Relaxed crystal structures

FePdSb4 (P2/m), relaxed in r2SCAN:
{"group": "P2/m", "cell": {"a": 5.642, "b": 3.572, "c": 6.567, "beta": 89.74}, "sites": [["Fe", "1a", 0, 0, 0], ["Pd", "1h", 0.5, 0.5, 0.5], ["Sb", "2m", 0.1855, 0, 0.6483], ["Sb", "2n", 0.2939, 0.5, 0.1303]]}

Mn4FeIr (Cmmm), relaxed in r2SCAN:
{"group": "Cmmm", "cell": {"a": 3.681, "b": 11.34, "c": 3.848}, "sites": [["Ir", "2a", 0, 0, 0], ["Fe", "2c", 0.5, 0, 0.5], ["Mn", "4i", 0, 0.3358, 0], ["Mn", "4j", 0, 0.1577, 0.5]]}

Mn4FeRh (Cmmm), relaxed in r2SCAN:
{"group": "Cmmm", "cell": {"a": 3.7, "b": 11.337, "c": 3.88}, "sites": [["Rh", "2a", 0, 0, 0], ["Fe", "2c", 0.5, 0, 0.5], ["Mn", "4i", 0, 0.3364, 0], ["Mn", "4j", 0, 0.1591, 0.5]]}

Mn4FeRh (P4/mmm), relaxed in r2SCAN:
{"group": "P4/mmm", "cell": {"a": 3.775, "c": 11.438}, "sites": [["Mn", "2f", 0, 0.5, 0], ["Rh", "2g", 0, 0, 0.1676], ["Mn", "2h", 0.5, 0.5, 0.1677], ["Mn", "4i", 0, 0.5, 0.3392], ["Fe", "1b", 0, 0, 0.5], ["Fe", "1d", 0.5, 0.5, 0.5]]}

Mn4FeIr (Amm2), relaxed in r2SCAN:
{"group": "Amm2", "cell": {"a": 3.644, "b": 3.805, "c": 11.599}, "sites": [["Ir", "2a", 0, 0, 0], ["Mn", "2a", 0, 0, 0.3333], ["Mn", "2a", 0, 0, 0.6601], ["Mn", "2b", 0.5, 0, 0.4999], ["Fe", "2b", 0.5, 0, 0.1628], ["Mn", "2b", 0.5, 0, 0.8276]]}

Mn4FePt (Cmmm), relaxed in r2SCAN:
{"group": "Cmmm", "cell": {"a": 3.683, "b": 11.387, "c": 3.941}, "sites": [["Pt", "2a", 0, 0, 0], ["Fe", "2c", 0.5, 0, 0.5], ["Mn", "4i", 0, 0.3348, 0], ["Mn", "4j", 0, 0.1586, 0.5]]}

Mn4FeOs (Cmmm), relaxed in r2SCAN:
{"group": "Cmmm", "cell": {"a": 3.75, "b": 11.224, "c": 3.809}, "sites": [["Os", "2a", 0, 0, 0], ["Fe", "2c", 0.5, 0, 0.5], ["Mn", "4i", 0, 0.336, 0], ["Mn", "4j", 0, 0.1595, 0.5]]}

Mn4FeRu (Cmmm), relaxed in r2SCAN:
{"group": "Cmmm", "cell": {"a": 3.757, "b": 11.237, "c": 3.817}, "sites": [["Ru", "2a", 0, 0, 0], ["Fe", "2c", 0.5, 0, 0.5], ["Mn", "4i", 0, 0.3365, 0], ["Mn", "4j", 0, 0.1592, 0.5]]}

MnFeIr4 (P4/mmm), relaxed in r2SCAN:
{"group": "P4/mmm", "cell": {"a": 2.719, "c": 11.076}, "sites": [["Mn", "1a", 0, 0, 0], ["Ir", "2h", 0.5, 0.5, 0.1659], ["Ir", "2g", 0, 0, 0.3398], ["Fe", "1d", 0.5, 0.5, 0.5]]}

MnFeIr4 (P4mm), relaxed in r2SCAN:
{"group": "P4mm", "cell": {"a": 2.732, "c": 11.012}, "sites": [["Mn", "1a", 0, 0, 0], ["Ir", "1b", 0.5, 0.5, 0.1651], ["Fe", "1a", 0, 0, 0.3221], ["Ir", "1b", 0.5, 0.5, 0.4851], ["Ir", "1a", 0, 0, 0.6581], ["Ir", "1b", 0.5, 0.5, 0.8305]]}

MnFeIr4 (Pmmm), relaxed in r2SCAN:
{"group": "Pmmm", "cell": {"a": 2.72, "b": 8.106, "c": 3.731}, "sites": [["Mn", "1a", 0, 0, 0], ["Fe", "1h", 0.5, 0.5, 0.5], ["Ir", "2m", 0, 0.3382, 0], ["Ir", "2p", 0.5, 0.1662, 0.5]]}

MnFeIr4 (P4/mmm), relaxed in r2SCAN:
{"group": "P4/mmm", "cell": {"a": 2.737, "c": 21.895}, "sites": [["Ir", "1c", 0.5, 0.5, 0], ["Mn", "2g", 0, 0, 0.0831], ["Ir", "2h", 0.5, 0.5, 0.1658], ["Fe", "2g", 0, 0, 0.2446], ["Ir", "2h", 0.5, 0.5, 0.3254], ["Ir", "2g", 0, 0, 0.4127], ["Ir", "1d", 0.5, 0.5, 0.5]]}

MnFeIr4 (P4/mmm), relaxed in PBE:
{"group": "P4/mmm", "cell": {"a": 2.723, "c": 22.12}, "sites": [["Ir", "1c", 0.5, 0.5, 0], ["Mn", "2g", 0, 0, 0.0819], ["Ir", "2h", 0.5, 0.5, 0.1631], ["Fe", "2g", 0, 0, 0.2445], ["Ir", "2h", 0.5, 0.5, 0.3236], ["Ir", "2g", 0, 0, 0.4125], ["Ir", "1d", 0.5, 0.5, 0.5]]}
